Relaxed structures from a DFT study of a C dangling bond (backed by three Si, a C adatom over a second-layer C) near the interface of nitrided SiO2 on the polar faces of 4H-SiC

They can include metastable forms and reference structures, such as a clean host or a free molecule. Learned potentials proposed many of the starting structures, and made any amorphous part.

A reaction's end (C83H4N13O62Si122, charge +1), relaxed in r2SCAN:
284
Lattice="11.0972 0 0 -0.4268 11.089 0 -0.4669 -0.38 26.8402" pbc="T T T"
C 7.983 0.707 0.535
C 2.02 2.063 0.712
C 6.337 6.521 0.749
C 3.281 7.293 0.686
C 0.204 7.954 0.678
C 10.125 2.945 0.79
N 5 1.383 0.917
C 1.211 5.063 0.858
N 8.37 8.792 0.881
N 5.4 9.572 0.86
N 2.445 10.255 0.938
N 10.539 10.976 0.893
N 7.089 3.613 0.965
N 4.187 4.289 0.969
N 9.245 5.83 1.002
Si 7.099 10.014 1.24
Si 9.724 1.141 1.296
Si 6.677 1.907 1.336
Si 5.022 7.858 1.267
Si 1.989 8.556 1.321
Si 10.041 9.294 1.283
Si 4.134 10.763 1.349
Si 1.571 0.329 1.35
Si 3.752 2.593 1.351
Si 0.758 3.337 1.416
Si 8.771 4.141 1.418
Si 5.836 4.783 1.425
Si 2.94 5.52 1.416
Si 8.044 7.082 1.394
Si -0.163 6.255 1.454
C 1.572 0.383 3.245
C 9.678 1.139 3.207
C 6.704 1.862 3.233
C 4.988 7.778 3.19
C 1.987 8.502 3.223
C 10.12 9.244 3.203
C 7.123 10.034 3.177
C 4.137 10.739 3.243
C 3.708 2.596 3.253
C 0.74 3.34 3.287
C 8.824 4.094 3.29
C 5.85 4.834 3.295
C 2.877 5.569 3.288
C -0.125 6.293 3.309
C 7.974 7.063 3.272
Si 6.693 8.303 3.848
Si 3.706 9.011 3.85
Si 8.83 10.492 3.831
Si 6.272 0.146 3.864
Si 3.282 0.875 3.877
Si 0.294 1.61 3.87
Si 8.4 2.359 3.874
Si 5.422 3.096 3.885
Si 2.449 3.835 3.899
Si 10.54 4.567 3.907
Si 7.55 5.335 3.909
Si 4.578 6.069 3.894
Si 1.585 6.791 3.894
Si 9.684 7.543 3.891
Si 0.716 9.743 3.859
C 8.828 10.485 5.745
C 6.272 0.144 5.773
C 3.285 0.879 5.781
C 0.293 1.613 5.771
C 8.403 2.359 5.773
C 5.429 3.1 5.779
C 2.442 3.841 5.788
C 10.539 4.577 5.791
C 7.55 5.331 5.796
C 4.574 6.07 5.788
C 1.581 6.794 5.79
C 9.681 7.54 5.783
C 6.688 8.289 5.764
C 3.706 9.009 5.765
C 0.72 9.74 5.766
Si 1.575 0.376 6.372
Si 9.677 1.118 6.369
Si 6.7 1.866 6.403
Si 3.727 2.609 6.388
Si 0.727 3.347 6.383
Si 8.825 4.092 6.392
Si 5.846 4.831 6.41
Si 2.871 5.569 6.404
Si -0.135 6.31 6.396
Si 7.971 7.056 6.406
Si 4.989 7.79 6.407
Si 2.003 8.514 6.399
Si 10.107 9.259 6.387
Si 7.122 10.003 6.394
Si 4.141 10.734 6.391
C 1.577 0.374 8.284
C 9.673 1.117 8.257
C 6.698 1.87 8.302
C 3.736 2.614 8.275
C 0.724 3.353 8.27
C 8.819 4.097 8.271
C 5.841 4.829 8.306
C 2.872 5.569 8.291
C -0.141 6.317 8.279
C 7.973 7.052 8.306
C 4.986 7.786 8.309
C 2 8.51 8.308
C 10.107 9.258 8.289
C 7.12 10.001 8.299
C 4.143 10.735 8.3
Si 2.034 2.125 8.824
Si 10.938 -0.108 8.869
Si 7.973 0.636 8.928
Si 4.994 1.375 8.934
Si 10.083 2.85 8.852
Si 7.123 3.601 8.929
Si 4.141 4.337 8.944
Si 1.157 5.109 8.882
Si 9.258 5.813 8.924
Si 6.265 6.554 8.94
Si 0.284 8.026 8.939
Si 8.4 8.775 8.936
Si 5.418 9.5 8.947
Si 2.451 10.22 8.895
Si 3.286 7.282 8.953
C 2.049 2.11 10.712
C 10.079 2.846 10.705
C 1.157 5.113 10.748
C -0.141 -0.1 10.81
C 7.985 0.641 10.831
C 4.986 1.374 10.841
C 7.13 3.605 10.826
C 9.263 5.81 10.829
C 6.265 6.555 10.839
C 8.412 8.788 10.837
C 4.136 4.33 10.86
C 3.27 7.282 10.867
C 0.275 8.025 10.853
C 5.404 9.498 10.858
C 2.435 10.222 10.856
Si 1.582 0.399 11.004
Si 0.71 3.352 11.152
Si 9.696 1.168 11.438
Si 6.699 1.883 11.449
Si 8.854 4.076 11.434
Si 7.981 7.053 11.442
Si 3.713 2.605 11.488
Si 5.858 4.83 11.48
Si 2.837 5.547 11.494
Si -0.131 6.283 11.485
Si 4.979 7.761 11.504
Si 1.967 8.487 11.505
Si 10.117 9.268 11.489
Si 7.117 10.008 11.466
Si 4.147 10.746 11.493
C 0.743 3.31 12.875
C 9.73 1.176 13.326
C 6.684 1.89 13.319
C 7.991 7.061 13.307
C 3.676 2.607 13.404
C 8.897 4.057 13.35
C 5.896 4.837 13.389
C 2.82 5.508 13.426
C -0.134 6.26 13.433
C 4.962 7.731 13.425
C 1.957 8.495 13.389
C 10.119 9.313 13.399
C 7.113 10.016 13.354
C 4.12 10.723 13.391
Si 8.41 2.366 13.93
Si 2.202 3.749 13.905
Si -0.381 4.402 13.892
Si 7.651 5.332 13.928
Si 6.268 0.169 13.976
Si 0.322 1.88 13.957
Si 5.432 3.139 14.009
Si 9.667 7.576 13.974
Si 6.695 8.268 13.986
Si 3.674 8.98 13.96
Si 8.815 10.557 13.952
Si 3.368 0.91 14.133
Si 4.548 5.968 14.063
Si 1.556 6.718 14.1
C 1.552 0.45 14.17
Si 0.701 9.695 14.171
C 0.693 3.367 15.197
H 1.515 0.491 15.278
O 7.927 5.434 15.544
H 6.708 8.263 15.466
O 8.442 2.195 15.567
O 3.465 8.91 15.58
O 8.619 10.742 15.591
N 6.374 0.42 15.714
O 3.763 1.004 15.728
O 4.549 5.683 15.699
N 9.494 7.741 15.686
N 5.447 3.134 15.765
N 1.626 6.723 15.879
N 0.729 9.314 15.893
Si 7.995 0.758 16.214
H 0.662 3.36 16.285
Si 2.14 8.349 16.342
Si 5.182 1.506 16.355
Si 8.972 6.283 16.445
Si 5.023 4.511 16.747
O 10.336 5.396 16.706
Si 10.459 8.702 16.76
Si 0.598 6.184 17.203
O 6.115 5.187 17.738
O 7.981 0.877 17.79
O 3.914 3.919 17.816
O 8.229 6.75 17.768
O 0.01 7.602 17.769
O 2.626 8.296 17.855
O 9.742 9.633 17.868
O 5.044 1.576 17.968
O 1.154 5.588 18.625
Si 6.877 6.357 18.55
O 5.971 7.692 18.688
O 0.308 0.606 18.798
Si 4.029 2.595 18.765
O 2.574 1.914 18.909
Si 10.02 10.45 19.235
Si 7.644 0.395 19.293
O 6.051 10.348 19.32
O 2.077 10.355 19.319
Si 2.491 8.795 19.376
Si 1.757 0.688 19.533
Si 5.557 8.847 19.749
O 9.027 -0.223 19.816
O 7.431 5.819 19.959
Si 0.686 6.332 20.04
O 3.969 8.772 20.016
O 7.409 1.742 20.146
O 10.144 6.202 20.128
O 1.45 7.786 20.113
O 4.595 2.853 20.243
O -0.362 9.788 20.568
Si 8.804 5.521 20.769
O 8.922 3.894 20.875
O 1.464 0.829 21.134
O 6.264 8.452 21.139
Si 7.913 2.714 21.355
O 1.191 5.606 21.402
Si 5.117 2.632 21.755
Si 0.229 10.669 21.822
O 6.542 3.39 21.916
O 5.419 1.081 22.143
O 8.576 6.144 22.232
O 7.613 10.428 22.17
O 8.647 1.843 22.509
Si 6.618 9.21 22.506
O 10.547 0.076 22.752
O 3.98 3.129 22.773
O 1.269 9.901 22.8
Si 8.989 0.336 23.001
Si 1.291 5.771 23.003
O 5.307 9.811 23.227
O 2.348 6.916 23.435
Si 5.277 0.238 23.519
Si 7.725 6.614 23.5
O 7.333 8.168 23.468
O 1.822 4.372 23.588
O 6.391 5.708 23.662
O -0.103 6.135 23.727
O 3.721 0.223 23.877
Si 3.183 3.665 24.059
Si 2.037 10.355 24.16
O 8.649 0.02 24.572
O 4.585 7.321 24.7
O 6.149 0.863 24.758
O 4.199 4.683 24.801
Si 5.295 5.866 24.828
O 8.628 6.534 24.819
Si 2.986 7.521 24.782
O 2.566 9.054 24.936
O 1.502 0.128 25.125
O 2.655 2.528 25.084
Si 10.122 6.055 25.087
O -0.056 2.16 25.202
O 8.264 2.376 25.343
Si 7.606 0.868 25.495
O 9.984 4.473 25.458
Si 1.42 1.651 25.674
Si 9.732 2.915 25.808
O 2.517 6.698 26.113
O -0.289 7.15 26.112
O 6.138 5.87 26.203
H 0.789 4.688 26.608

A reaction's end (C83H4N13O62Si122, charge +1), relaxed in r2SCAN:
284
Lattice="11.0972 0 0 -0.4268 11.089 0 -0.4669 -0.38 26.8402" pbc="T T T"
C 7.976 0.694 0.544
C 2.017 2.053 0.713
C 3.276 7.282 0.692
C 0.199 7.941 0.684
C 10.119 2.933 0.795
C 6.332 6.509 0.754
N 4.995 1.373 0.925
C 1.205 5.052 0.865
N 8.364 8.78 0.888
N 5.395 9.561 0.867
N 2.439 10.245 0.942
N 10.533 10.965 0.899
N 7.085 3.603 0.972
N 4.183 4.279 0.975
N 9.24 5.818 1.008
Si 9.719 1.13 1.305
Si 6.671 1.897 1.347
Si 5.017 7.847 1.274
Si 1.983 8.546 1.327
Si 10.036 9.283 1.291
Si 7.093 10.002 1.25
Si 1.566 0.32 1.358
Si 3.746 2.583 1.359
Si 0.753 3.325 1.423
Si 8.767 4.13 1.427
Si 5.832 4.771 1.434
Si 2.933 5.509 1.424
Si 8.039 7.07 1.401
Si 4.128 10.753 1.357
Si -0.168 6.244 1.463
C 9.673 1.13 3.214
C 6.698 1.853 3.243
C 4.982 7.768 3.196
C 1.981 8.493 3.229
C 10.115 9.235 3.212
C 7.118 10.024 3.184
C 4.13 10.73 3.249
C 1.567 0.375 3.252
C 3.7 2.587 3.261
C 0.734 3.329 3.294
C 8.821 4.083 3.299
C 5.844 4.823 3.304
C 2.87 5.558 3.295
C -0.13 6.282 3.318
C 7.97 7.052 3.28
Si 8.826 10.484 3.841
Si 6.265 0.136 3.871
Si 3.275 0.866 3.889
Si 0.289 1.601 3.883
Si 8.396 2.348 3.885
Si 5.413 3.084 3.896
Si 2.442 3.824 3.911
Si 10.536 4.556 3.92
Si 7.546 5.323 3.917
Si 4.571 6.059 3.9
Si 1.58 6.782 3.903
Si 9.68 7.534 3.901
Si 6.688 8.294 3.853
Si 3.699 9.002 3.856
Si 0.712 9.736 3.871
C 6.264 0.134 5.777
C 3.277 0.871 5.79
C 0.288 1.606 5.784
C 8.4 2.348 5.784
C 5.415 3.088 5.793
C 2.434 3.831 5.803
C 10.537 4.565 5.806
C 7.546 5.319 5.804
C 4.565 6.06 5.793
C 1.576 6.788 5.799
C 9.678 7.534 5.794
C 6.682 8.28 5.767
C 3.7 9.001 5.768
C 0.717 9.738 5.777
C 8.825 10.48 5.755
Si 1.571 0.373 6.401
Si 9.678 1.111 6.392
Si 6.694 1.854 6.405
Si 3.709 2.595 6.415
Si 0.723 3.332 6.409
Si 8.822 4.078 6.402
Si 5.836 4.821 6.41
Si 2.86 5.56 6.413
Si -0.136 6.3 6.405
Si 7.965 7.048 6.404
Si 4.981 7.782 6.407
Si 1.999 8.512 6.41
Si 10.106 9.258 6.4
Si 7.116 9.997 6.395
Si 4.13 10.725 6.401
C 1.574 0.375 8.298
C 9.68 1.111 8.284
C 6.692 1.857 8.301
C 3.709 2.599 8.309
C 0.722 3.338 8.302
C 8.817 4.083 8.289
C 5.83 4.821 8.303
C 2.858 5.559 8.304
C -0.14 6.306 8.296
C 7.965 7.048 8.302
C 4.977 7.776 8.306
C 1.998 8.512 8.315
C 10.106 9.264 8.299
C 7.116 9.997 8.297
C 4.13 10.724 8.304
Si -0.129 -0.103 8.93
Si 7.977 0.63 8.93
Si 4.984 1.361 8.929
Si 2.005 2.094 8.921
Si 10.094 2.84 8.883
Si 7.107 3.589 8.912
Si 4.128 4.326 8.944
Si 1.15 5.082 8.905
Si 9.249 5.811 8.907
Si 6.256 6.546 8.93
Si 0.283 8.032 8.926
Si 8.399 8.775 8.925
Si 5.41 9.493 8.935
Si 2.423 10.236 8.944
Si 3.275 7.276 8.951
C -0.119 -0.092 10.84
C 7.985 0.638 10.838
C 4.982 1.359 10.826
C 2.002 2.095 10.824
C 10.086 2.847 10.76
C 7.1 3.594 10.809
C 1.144 5.094 10.797
C 9.248 5.813 10.814
C 6.257 6.544 10.831
C 0.272 8.044 10.839
C 8.402 8.784 10.825
C 5.408 9.48 10.841
C 4.128 4.326 10.857
C 3.265 7.262 10.87
C 2.421 10.229 10.856
Si 0.7 3.352 11.296
Si 6.686 1.867 11.435
Si 8.809 4.071 11.365
Si -0.139 6.322 11.413
Si 7.963 7.061 11.421
Si 1.584 0.376 11.502
Si 9.707 1.142 11.454
Si 3.707 2.595 11.461
Si 5.839 4.827 11.469
Si 2.838 5.532 11.509
Si 4.973 7.751 11.491
Si 1.981 8.499 11.479
Si 10.1 9.293 11.465
Si 7.11 10.001 11.453
Si 4.138 10.72 11.453
C 0.664 3.39 13.126
C 6.689 1.885 13.307
C 3.708 2.584 13.349
C 8.806 4.075 13.3
C 7.966 7.074 13.288
C 7.108 10.013 13.343
C 4.149 10.697 13.343
C 9.745 1.176 13.368
C 5.87 4.834 13.387
C -0.162 6.339 13.395
C 4.954 7.72 13.418
C 1.96 8.472 13.366
C 10.096 9.33 13.378
C 1.612 0.38 13.459
C 2.815 5.473 13.468
Si 10.513 4.591 13.564
Si 8.406 2.353 13.927
Si 7.594 5.364 13.908
Si 9.624 7.63 13.944
Si 3.677 8.98 13.928
Si 6.261 0.159 13.951
Si 3.356 0.858 13.995
Si 0.414 1.747 13.993
Si 5.424 3.121 13.99
Si 2.299 3.671 13.989
Si 6.675 8.277 13.976
Si 8.795 10.56 13.956
Si 4.539 5.967 14.075
Si 1.57 6.73 14.082
Si 0.709 9.725 14.065
C 1.314 2.73 15.444
O 7.951 5.43 15.509
H 6.699 8.259 15.456
O 3.674 0.928 15.617
O 8.402 2.211 15.566
O 3.472 8.952 15.55
O 8.564 10.746 15.592
N 6.322 0.415 15.691
N 5.368 3.099 15.747
O 4.558 5.68 15.713
N 9.485 7.758 15.655
N 1.634 6.795 15.849
N 0.712 9.415 15.812
H 0.578 3.432 15.857
Si 7.937 0.767 16.208
Si 5.072 1.456 16.299
H 1.804 2.222 16.269
Si 2.12 8.445 16.29
Si 9.014 6.271 16.397
O 10.417 5.388 16.563
Si 5.02 4.488 16.746
Si 10.453 8.754 16.7
Si 0.623 6.229 17.161
O 6.149 5.153 17.708
O -0.01 7.632 17.701
O 7.929 0.889 17.782
O 3.925 3.921 17.84
O 8.305 6.659 17.761
O 2.551 8.433 17.816
O 9.739 9.654 17.835
O 4.92 1.512 17.912
Si 6.924 6.314 18.524
O 1.148 5.627 18.589
O 6.05 7.674 18.65
O 0.342 0.583 18.782
Si 4.014 2.581 18.77
O 2.537 1.964 18.973
Si 10.031 10.448 19.215
Si 7.643 0.388 19.289
O 6.066 10.325 19.313
Si 2.495 8.829 19.37
O 2.14 10.403 19.44
Si 1.751 0.709 19.582
Si 5.587 8.811 19.716
O 9.041 -0.209 19.791
O 7.446 5.785 19.946
O 3.994 8.705 19.939
Si 0.689 6.348 20.025
O 7.412 1.73 20.15
O 10.15 6.195 20.116
O 1.449 7.804 20.078
O 4.646 2.81 20.225
O -0.364 9.778 20.551
Si 8.816 5.502 20.767
O 8.94 3.876 20.881
O 6.256 8.421 21.126
O 1.39 0.854 21.167
Si 7.927 2.696 21.36
O 1.201 5.627 21.386
Si 5.136 2.609 21.753
Si 0.205 10.648 21.828
O 6.558 3.373 21.924
O 5.436 1.061 22.147
O 7.586 10.416 22.147
O 8.577 6.132 22.224
O 8.663 1.816 22.506
Si 6.603 9.189 22.491
O 10.518 0.001 22.773
O 3.985 3.11 22.753
O 1.269 9.889 22.787
Si 8.967 0.303 23.002
Si 1.294 5.764 22.994
O 5.294 9.787 23.218
O 2.347 6.907 23.437
Si 5.274 0.216 23.52
O 1.83 4.357 23.549
Si 7.727 6.603 23.495
O 7.332 8.156 23.452
O 6.394 5.697 23.664
O -0.099 6.112 23.727
O 3.714 0.212 23.861
Si 3.185 3.649 24.041
Si 2.032 10.344 24.152
O 8.616 -0.013 24.568
O 4.584 7.307 24.698
O 6.135 0.839 24.767
O 4.198 4.668 24.783
Si 5.294 5.852 24.828
O 8.633 6.529 24.81
Si 2.986 7.511 24.786
O 2.565 9.045 24.929
O 1.499 0.119 25.117
O 2.647 2.52 25.069
Si 10.123 6.04 25.088
O -0.061 2.147 25.204
O 8.262 2.349 25.343
Si 7.594 0.847 25.505
O 9.973 4.458 25.457
Si 1.417 1.641 25.673
Si 9.725 2.899 25.813
O 2.517 6.689 26.116
O -0.292 7.133 26.116
O 6.129 5.853 26.207
H 0.782 4.677 26.614

A reaction's end (C83H4N13O62Si122, charge +1), relaxed in HSE06:
284
Lattice="11.0972 0 0 -0.4268 11.089 0 -0.4669 -0.38 26.8402" pbc="T T T"
C 7.987 0.705 0.551
C 2.026 2.064 0.727
C 3.283 7.295 0.696
C 0.201 7.949 0.685
C 10.127 2.943 0.812
C 6.334 6.522 0.757
N 5.003 1.381 0.941
C 1.211 5.063 0.878
N 8.37 8.791 0.904
N 5.401 9.572 0.885
N 10.541 10.974 0.914
N 7.091 3.613 0.986
N 4.19 4.288 0.992
N 9.243 5.828 1.024
N 2.447 10.253 0.959
Si 9.726 1.138 1.315
Si 5.022 7.859 1.29
Si 1.987 8.554 1.336
Si 10.042 9.291 1.301
Si 7.1 10.013 1.261
Si 1.574 0.328 1.367
Si 6.679 1.906 1.354
Si 3.756 2.593 1.372
Si 0.762 3.335 1.433
Si 8.771 4.14 1.438
Si 5.838 4.783 1.443
Si 2.943 5.521 1.432
Si 8.042 7.081 1.41
Si 4.136 10.763 1.372
Si -0.165 6.253 1.472
C 9.679 1.138 3.221
C 6.706 1.861 3.247
C 4.988 7.778 3.206
C 1.987 8.501 3.236
C 10.12 9.243 3.217
C 7.124 10.034 3.192
C 1.573 0.383 3.259
C 3.709 2.596 3.269
C 0.741 3.338 3.302
C 8.825 4.093 3.307
C 5.851 4.834 3.31
C 2.878 5.57 3.302
C -0.125 6.293 3.324
C 7.972 7.063 3.286
C 4.137 10.738 3.26
Si 8.832 10.491 3.842
Si 6.273 0.146 3.877
Si 3.282 0.874 3.89
Si 0.294 1.609 3.882
Si 8.401 2.358 3.886
Si 5.424 3.095 3.895
Si 2.45 3.835 3.91
Si 10.54 4.566 3.918
Si 7.551 5.335 3.921
Si 4.578 6.069 3.906
Si 1.585 6.79 3.905
Si 9.683 7.542 3.902
Si 6.692 8.304 3.86
Si 3.705 9.01 3.862
Si 0.716 9.742 3.87
C 6.272 0.144 5.781
C 3.285 0.878 5.79
C 0.293 1.612 5.779
C 8.403 2.358 5.781
C 5.43 3.1 5.786
C 2.442 3.841 5.796
C 10.539 4.576 5.799
C 7.55 5.332 5.804
C 4.574 6.07 5.796
C 1.581 6.794 5.798
C 9.679 7.54 5.79
C 6.687 8.289 5.772
C 3.705 9.009 5.773
C 0.72 9.74 5.774
C 8.828 10.484 5.752
Si 1.575 0.375 6.378
Si 9.677 1.117 6.373
Si 6.7 1.866 6.408
Si 3.728 2.609 6.392
Si 0.727 3.346 6.387
Si 8.824 4.092 6.395
Si 5.846 4.831 6.415
Si 2.871 5.569 6.408
Si -0.136 6.31 6.399
Si 7.97 7.056 6.41
Si 4.989 7.79 6.413
Si 2.002 8.514 6.404
Si 10.106 9.258 6.391
Si 7.121 10.003 6.399
Si 4.141 10.734 6.396
C 1.576 0.373 8.288
C 9.671 1.116 8.257
C 6.696 1.869 8.303
C 3.736 2.615 8.276
C 0.723 3.353 8.273
C 8.818 4.097 8.271
C 5.84 4.829 8.308
C 2.872 5.569 8.292
C -0.142 6.317 8.28
C 7.972 7.052 8.307
C 4.985 7.786 8.31
C 1.999 8.509 8.309
C 10.106 9.257 8.29
C 7.119 10.001 8.3
C 4.143 10.735 8.301
Si 2.035 2.125 8.822
Si 10.08 2.849 8.847
Si 10.935 -0.109 8.869
Si 7.971 0.636 8.927
Si 4.992 1.375 8.933
Si 7.122 3.601 8.928
Si 4.14 4.337 8.943
Si 1.156 5.11 8.879
Si 9.258 5.813 8.922
Si 6.264 6.554 8.939
Si 0.283 8.025 8.938
Si 8.399 8.775 8.934
Si 5.417 9.499 8.946
Si 2.451 10.217 8.895
Si 3.285 7.282 8.952
C 2.049 2.11 10.705
C 10.076 2.845 10.697
C 1.156 5.115 10.742
C -0.143 -0.1 10.805
C 7.983 0.641 10.825
C 4.984 1.374 10.835
C 7.128 3.605 10.822
C 9.262 5.81 10.823
C 6.264 6.554 10.835
C 0.272 8.024 10.848
C 8.409 8.789 10.831
C 4.135 4.33 10.856
C 3.268 7.281 10.862
C 5.402 9.496 10.853
C 2.433 10.221 10.85
Si 1.58 0.398 10.99
Si 0.709 3.353 11.134
Si 9.694 1.168 11.43
Si 6.697 1.884 11.44
Si 8.853 4.075 11.426
Si 7.98 7.053 11.432
Si 3.712 2.606 11.48
Si 5.856 4.83 11.474
Si 2.835 5.546 11.488
Si -0.133 6.282 11.479
Si 4.977 7.759 11.497
Si 1.965 8.485 11.496
Si 10.113 9.268 11.48
Si 7.114 10.009 11.457
Si 4.145 10.745 11.483
C 0.74 3.31 12.855
C 9.728 1.177 13.315
C 6.68 1.891 13.308
C 8.898 4.056 13.337
C 7.99 7.063 13.295
C 7.108 10.017 13.341
C 3.673 2.61 13.392
C 5.896 4.837 13.381
C 2.817 5.506 13.417
C -0.137 6.259 13.422
C 4.959 7.728 13.415
C 1.953 8.492 13.377
C 10.114 9.314 13.386
C 4.117 10.722 13.378
Si 0.32 1.881 13.936
Si 8.407 2.365 13.916
Si 2.196 3.749 13.886
Si -0.382 4.4 13.873
Si 7.654 5.333 13.914
Si 3.67 8.979 13.946
Si 8.808 10.559 13.939
Si 6.263 0.171 13.961
Si 5.427 3.139 13.999
Si 9.666 7.577 13.961
Si 6.693 8.268 13.97
C 1.549 0.45 14.146
Si 3.365 0.91 14.114
Si 4.545 5.964 14.053
Si 1.553 6.718 14.09
Si 0.698 9.695 14.151
C 0.692 3.367 15.169
H 1.512 0.488 15.254
H 6.708 8.266 15.449
O 7.939 5.437 15.525
O 8.436 2.194 15.55
O 3.458 8.907 15.562
O 8.605 10.744 15.573
N 6.365 0.425 15.696
O 3.758 1.005 15.706
O 4.543 5.672 15.687
N 9.494 7.744 15.672
N 5.438 3.133 15.753
N 1.623 6.727 15.867
N 0.724 9.316 15.868
Si 7.985 0.76 16.195
Si 5.171 1.507 16.337
H 0.66 3.358 16.256
Si 2.13 8.354 16.32
Si 8.979 6.284 16.43
Si 5.023 4.509 16.739
O 10.342 5.399 16.689
Si -0.636 8.704 16.741
Si 0.596 6.191 17.191
O 6.117 5.193 17.72
O 7.968 0.877 17.769
O 3.928 3.919 17.82
O 8.231 6.745 17.75
O 0.007 7.605 17.75
O 2.606 8.327 17.834
O 5.031 1.572 17.948
O 9.769 9.643 17.854
Si 6.884 6.353 18.538
O 1.148 5.596 18.616
O 5.984 7.687 18.688
O 0.309 0.617 18.795
Si 4.03 2.588 18.758
O 2.572 1.917 18.901
Si 10.028 10.457 19.225
Si 7.643 0.386 19.269
O 6.051 10.342 19.297
O 2.075 10.364 19.334
Si 2.485 8.804 19.36
Si 1.754 0.697 19.532
Si 5.556 8.847 19.735
O 9.023 -0.237 19.784
O 7.443 5.812 19.942
Si 0.684 6.338 20.032
O 3.967 8.766 19.984
O 7.414 1.725 20.133
O 10.146 6.192 20.128
O 1.445 7.792 20.091
O 4.591 2.822 20.241
O -0.362 9.813 20.569
Si 8.807 5.503 20.759
O 8.922 3.877 20.851
O 1.459 0.852 21.129
O 6.245 8.471 21.136
Si 7.912 2.702 21.336
O 1.189 5.63 21.403
Si 5.12 2.621 21.752
Si 0.229 10.694 21.821
O 6.543 3.383 21.889
O 5.43 1.081 22.163
O 8.573 6.104 22.229
O 7.642 10.412 22.165
O 8.634 1.838 22.5
Si 6.633 9.21 22.5
O 10.55 0.1 22.753
O 3.994 3.126 22.774
O 1.269 9.934 22.801
Si 8.991 0.339 23
Si 1.292 5.769 23.004
O 5.345 9.821 23.248
O 7.349 8.149 23.437
Si 5.294 0.238 23.538
Si 7.732 6.598 23.494
O 2.339 6.912 23.453
O 1.835 4.365 23.556
O 6.396 5.705 23.683
O -0.094 6.115 23.749
O 3.74 0.209 23.893
Si 3.189 3.667 24.052
Si 2.04 10.364 24.165
O 8.644 0.025 24.568
O 4.579 7.322 24.69
O 6.156 0.866 24.779
O 4.196 4.69 24.795
Si 5.29 5.872 24.834
O 8.638 6.532 24.811
Si 2.984 7.523 24.791
O 2.549 9.052 24.932
O 1.517 0.143 25.134
O 2.655 2.542 25.086
Si 10.125 6.051 25.103
O -0.046 2.172 25.228
O 8.278 2.37 25.363
Si 7.615 0.867 25.508
O 9.982 4.476 25.489
Si 1.43 1.661 25.687
Si 9.739 2.916 25.833
O 2.536 6.716 26.136
O -0.299 7.143 26.137
O 6.109 5.884 26.221
H 0.785 4.687 26.629
